Relaxed structures: Fm-3m KCl(100) on Fm-3m SrSe(100)

1 cell of KCl(100) on 1 of SrSe(100), with [01-1] along [011]; the film is strained by +0.2% and +0.2% in the plane and +0.2% along its normal. The learned potential PET-MAD placed the film on the substrate, for up to three pairs of terminations. DFT then relaxed up to 6 Å on each side of the interface, with the rest of the substrate held and the rest of the film rigid, and the same atoms of each slab alone.

The interface (6 Cl, 6 K, 6 Se and 6 Sr atoms), relaxed in r2SCAN+rVV10:
24
Lattice="4.4203 0 0 0 4.4203 0 0 0 48" pbc="T T F"
Se 0.001 0.004 6.821
Sr 2.212 2.214 6.902
Sr 0.005 0.005 9.94
Se 2.211 2.214 9.965
Se 0 0 13.076
Sr 2.21 2.21 13.076
Sr 0 0 16.201
Se 2.21 2.21 16.201
Se 0.003 0.002 19.324
Sr 2.213 2.212 19.323
Sr 0.006 0.003 22.434
Se 2.216 2.213 22.43
Cl 0.011 0.005 25.519
K 2.222 2.215 25.607
K 0.021 0.012 28.682
Cl 2.232 2.222 28.705
Cl 0.036 0.023 31.808
K 2.246 2.233 31.808
K 0.036 0.023 34.935
Cl 2.246 2.233 34.935
Cl 0.032 0.021 38.062
K 2.257 2.241 38.064
K 0.037 0.023 41.168
Cl 2.246 2.231 41.184

The strained slab of Fm-3m KCl(100) alone (6 Cl and 6 K atoms), relaxed in r2SCAN+rVV10:
12
Lattice="4.4203 0 0 0 4.4203 0 0 0 28.8" pbc="T T F"
Cl 0.034 0.046 6.593
K 2.247 2.255 6.62
K 0.044 0.037 9.705
Cl 2.249 2.252 9.706
Cl 0.054 0.034 12.831
K 2.264 2.244 12.831
K 0.054 0.034 15.958
Cl 2.264 2.244 15.958
Cl 0.05 0.033 19.086
K 2.275 2.252 19.087
K 0.055 0.034 22.191
Cl 2.264 2.242 22.207
